Relaxed structures: NiIn with Au on 6 of 12 Ni sites and Zn on 5 of 12 In sites

The cell and atoms relaxed within their starting symmetry. The learned potential PET-MAD chose the sites of any additives.

The crystal (Au6In7Ni6Zn5), relaxed in r2SCAN:
{"group": "Cm", "cell": {"a": 11.126, "b": 8.52, "c": 10.734, "beta": 121.06}, "sites": [["Au", "4b", 0, 0.2485, 0.2509], ["Au", "4b", 0.0031, 0.2503, 0.9981], ["Au", "4b", 0.4988, 0.2364, 0.5045], ["In", "2a", 0.0998, 0, 0.6989], ["In", "2a", 0.3924, 0.5, 0.7945], ["In", "2a", 0.4005, 0, 0.7938], ["In", "4b", 0.2454, 0.2572, 0.9925], ["In", "4b", 0.2554, 0.2514, 0.5078], ["Ni", "4b", 0.003, 0.2528, 0.7497], ["Ni", "4b", 0.2465, 0.2529, 0.7493], ["Ni", "4b", 0.2505, 0.2503, 0.251], ["Zn", "2a", 0.1045, 0.5, 0.7084], ["Zn", "2a", 0.114, 0, 0.1918], ["Zn", "2a", 0.1142, 0.5, 0.1935], ["Zn", "2a", 0.3842, 0, 0.3046], ["Zn", "2a", 0.3853, 0.5, 0.307]]}
